Relaxed structures: Pm-3m SrMg(110) on I4/mcm CuAl2(110)

4 cells of SrMg(110) on 5 of CuAl2(110), with [001] along [1-10]; the film is strained by +1.4% and +1.3% in the plane and −0.7% along its normal. The learned potential PET-MAD placed the film on the substrate, for up to three pairs of terminations. DFT then relaxed up to 6 Å on each side of the interface, with the rest of the substrate held and the rest of the film rigid, and the same atoms of each slab alone.

The interface (60 Al, 30 Cu, 16 Mg and 16 Sr atoms), relaxed in r2SCAN+rVV10:
122
Lattice="0 8.4711 0 -11.9781 4.2355 0 0 0 35.84" pbc="T T F"
Al -0.008 0.748 6.898
Al -9.588 3.498 6.896
Al -4.796 3.498 6.896
Al -0.005 3.498 6.896
Al -7.195 4.984 6.898
Al -2.404 4.984 6.898
Al -7.192 7.733 6.896
Al -2.401 7.733 6.896
Al -9.591 9.219 6.898
Al -4.8 9.219 6.898
Al -2.4 2.121 8.148
Al -9.587 6.357 8.148
Al -4.796 6.357 8.148
Al -0.004 6.357 8.148
Al -7.191 10.592 8.148
Cu -10.784 4.241 9.033
Cu -8.389 4.24 9.035
Cu -5.992 4.241 9.033
Cu -3.598 4.24 9.035
Cu -1.201 4.241 9.033
Cu -10.784 8.476 9.035
Cu -8.388 8.476 9.033
Cu -5.993 8.476 9.035
Cu -3.597 8.476 9.033
Cu -1.202 8.476 9.035
Al -4.797 2.123 9.736
Al -0.005 2.123 9.736
Al -7.192 6.359 9.736
Al -2.401 6.359 9.736
Al -9.588 10.594 9.736
Al -7.189 3.469 11.129
Al -2.398 3.469 11.129
Al -9.586 5.017 11.131
Al -4.794 5.017 11.131
Al -0.003 5.017 11.131
Al -9.585 7.705 11.129
Al -4.793 7.705 11.129
Al -0.002 7.705 11.129
Al -7.19 9.252 11.131
Al -2.399 9.252 11.131
Al -4.791 2.118 12.456
Al 0 2.118 12.456
Al -7.187 6.353 12.456
Al -2.396 6.353 12.456
Al -9.582 10.589 12.456
Cu -10.781 4.236 13.227
Cu -8.38 4.242 13.235
Cu -5.984 4.246 13.248
Cu -1.202 4.245 13.237
Cu -10.781 8.472 13.234
Cu -8.381 8.463 13.236
Cu -3.599 8.463 13.248
Cu -1.205 8.468 13.235
Cu -3.598 4.241 13.254
Cu -5.986 8.468 13.254
Al -2.397 2.118 13.993
Al -9.588 6.353 14.014
Al -11.973 10.592 14.015
Al -7.186 10.592 13.991
Al -4.791 6.355 14.094
Al -9.598 3.491 15.327
Al -11.963 4.982 15.327
Al -11.975 7.715 15.329
Al -9.586 9.229 15.328
Al -4.797 3.512 15.376
Al -7.168 4.999 15.368
Al -2.414 5.005 15.372
Al -7.168 7.704 15.371
Al -2.415 7.71 15.369
Al -4.785 9.197 15.376
Al -2.418 2.12 16.646
Al -7.166 10.589 16.643
Al -9.625 6.354 16.694
Al -11.936 10.59 16.695
Al -4.79 6.356 16.819
Cu -8.407 4.275 17.401
Cu -1.18 4.276 17.401
Cu -8.403 8.432 17.4
Cu -1.176 8.434 17.4
Cu -10.781 4.236 17.541
Cu -10.78 8.472 17.54
Cu -6.003 4.256 17.598
Cu -3.587 4.258 17.611
Cu -5.995 8.453 17.611
Cu -3.579 8.456 17.604
Al -4.793 2.12 17.737
Al -0.123 2.121 17.847
Al -9.459 10.587 17.846
Al -7.288 6.356 18.129
Al -2.293 6.353 18.131
Mg -7.714 3.775 19.881
Mg -1.868 3.786 19.894
Mg -7.711 8.913 19.892
Mg -1.849 8.92 19.887
Sr -10.15 6.35 20.174
Sr -4.791 6.344 20.189
Sr -11.402 10.579 20.178
Sr -4.786 2.104 20.752
Sr -1.726 2.115 23.144
Mg -10.785 4.232 23.094
Sr -7.731 6.342 23.12
Sr -1.855 6.351 23.119
Mg -10.784 8.461 23.088
Sr -7.862 10.579 23.14
Mg -4.797 4.323 23.289
Mg -4.795 8.367 23.293
Sr -4.792 2.11 26.04
Sr -10.781 6.345 26.04
Sr -4.792 6.345 26.04
Sr -10.781 10.581 26.04
Mg -7.782 4.228 26.116
Mg -1.793 4.228 26.116
Mg -7.782 8.464 26.116
Mg -1.793 8.464 26.116
Mg -10.785 4.227 28.833
Mg -4.796 4.227 28.833
Mg -10.785 8.462 28.833
Mg -4.796 8.462 28.833
Sr -1.799 2.111 29.007
Sr -7.788 6.347 29.007
Sr -1.799 6.347 29.007
Sr -7.788 10.582 29.007

The strained slab of Pm-3m SrMg(110) alone (16 Mg and 16 Sr atoms), relaxed in r2SCAN+rVV10:
32
Lattice="0 8.4711 0 -11.9781 4.2355 0 0 0 22.4" pbc="T T F"
Sr -4.796 2.106 6.81
Sr -10.776 6.343 6.826
Sr -4.789 6.342 6.819
Sr -10.785 10.578 6.824
Mg -7.786 4.224 7.075
Mg -1.802 4.212 7.072
Mg -7.786 8.46 7.077
Mg -1.8 8.472 7.075
Mg -10.778 4.224 9.671
Mg -4.787 4.217 9.661
Mg -10.774 8.459 9.671
Mg -4.789 8.467 9.662
Sr -1.791 2.108 9.83
Sr -7.781 6.342 9.829
Sr -1.797 6.341 9.823
Sr -7.785 10.579 9.827
Sr -4.792 2.106 12.672
Mg -7.782 4.225 12.748
Mg -1.793 4.225 12.748
Sr -10.781 6.342 12.672
Sr -4.792 6.342 12.672
Mg -7.782 8.46 12.748
Mg -1.793 8.46 12.748
Sr -10.781 10.577 12.672
Mg -10.784 4.223 15.465
Mg -4.795 4.223 15.465
Mg -10.784 8.459 15.465
Mg -4.795 8.459 15.465
Sr -1.799 2.108 15.639
Sr -7.788 6.343 15.639
Sr -1.799 6.343 15.639
Sr -7.788 10.579 15.639

The interface (60 Al, 30 Cu, 16 Mg and 16 Sr atoms), relaxed in r2SCAN+rVV10:
122
Lattice="0 8.4711 0 -11.9781 4.2355 0 0 0 35.84" pbc="T T F"
Al -4.795 2.121 6.82
Al -0.003 2.121 6.82
Al -7.19 6.357 6.82
Al -2.399 6.357 6.82
Al -9.586 10.592 6.82
Cu -10.781 4.237 7.259
Cu -8.384 4.236 7.255
Cu -5.989 4.237 7.259
Cu -3.593 4.236 7.255
Cu -1.198 4.237 7.259
Cu -10.78 8.471 7.255
Cu -8.385 8.473 7.259
Cu -5.988 8.471 7.255
Cu -3.594 8.473 7.259
Cu -1.197 8.471 7.255
Al -2.396 2.119 7.968
Al -9.583 6.355 7.968
Al -4.792 6.355 7.968
Al 0 6.355 7.968
Al -7.187 10.59 7.968
Al -0.001 0.754 9.361
Al -9.584 3.489 9.36
Al -4.793 3.489 9.36
Al -0.002 3.489 9.36
Al -7.188 4.99 9.361
Al -2.397 4.99 9.361
Al -7.188 7.725 9.36
Al -2.397 7.725 9.36
Al -9.584 9.226 9.361
Al -4.792 9.226 9.361
Al -2.395 2.118 10.694
Al -9.582 6.354 10.694
Al -4.791 6.354 10.694
Al 0 6.354 10.694
Al -7.186 10.589 10.694
Cu -10.78 4.236 11.447
Cu -8.385 4.236 11.447
Cu -5.989 4.236 11.447
Cu -3.593 4.236 11.447
Cu -1.198 4.236 11.447
Cu -10.78 8.471 11.447
Cu -8.385 8.471 11.447
Cu -5.989 8.471 11.447
Cu -3.593 8.471 11.447
Cu -1.198 8.471 11.447
Al -4.791 2.118 12.216
Al 0 2.118 12.216
Al -7.187 6.353 12.216
Al -2.396 6.353 12.216
Al -9.582 10.589 12.216
Al -2.381 9.246 13.549
Al -7.186 3.469 13.569
Al -2.386 3.471 13.551
Al -9.57 5.001 13.57
Al -4.792 5.009 13.556
Al -9.574 7.706 13.572
Al -4.788 7.698 13.552
Al -7.186 9.246 13.564
Al -11.963 9.253 13.561
Al -11.96 11.934 13.561
Al -4.777 2.122 14.919
Al -7.198 6.357 14.942
Al -2.36 6.358 14.915
Al -9.571 10.595 14.948
Al -11.938 6.359 14.95
Cu -3.574 4.232 15.649
Cu -1.183 4.234 15.648
Cu -5.974 8.477 15.644
Cu -3.569 8.485 15.646
Cu -1.179 8.489 15.644
Cu -10.754 4.241 15.687
Cu -8.376 4.248 15.716
Cu -5.976 4.237 15.66
Cu -10.757 8.473 15.682
Cu -8.379 8.468 15.714
Al -4.798 6.362 16.473
Al -7.138 10.589 16.531
Al -2.372 2.126 16.638
Al -11.952 10.595 16.559
Al -9.58 6.358 16.745
Al -0.025 0.718 17.767
Al -4.709 3.526 17.786
Al -0.022 3.536 17.771
Al -7.161 4.946 17.816
Al -2.383 5.047 17.752
Al -2.373 7.695 17.753
Al -7.153 7.767 17.805
Al -4.726 9.2 17.769
Al -9.568 3.493 17.879
Al -9.577 9.228 17.862
Sr -5.085 6.356 19.887
Sr -0.002 6.365 19.991
Sr -6.563 10.599 20.01
Mg -2.877 3.678 20.164
Mg -2.94 9.069 20.17
Mg -8.638 4.817 20.319
Mg -8.627 7.905 20.315
Sr -11.759 6.355 20.609
Mg -6.07 4.376 22.894
Mg -6.056 8.359 22.866
Mg -0.051 4.38 23.217
Sr -2.981 6.373 23.183
Mg -0.045 8.356 23.228
Sr -9.013 10.601 23.158
Sr -3.066 2.134 23.281
Sr -9.014 6.371 23.388
Sr -5.999 2.133 26.081
Sr -0.01 2.133 26.081
Sr -5.999 6.369 26.081
Sr -0.01 6.369 26.081
Mg -8.99 4.252 26.157
Mg -3.001 4.252 26.157
Mg -8.99 8.488 26.157
Mg -3.001 8.488 26.157
Mg -0.014 0.015 28.874
Mg -6.003 4.25 28.874
Mg -0.014 4.25 28.874
Mg -6.003 8.486 28.874
Sr -3.006 2.135 29.048
Sr -8.995 6.37 29.048
Sr -3.006 6.37 29.048
Sr -8.995 10.606 29.048
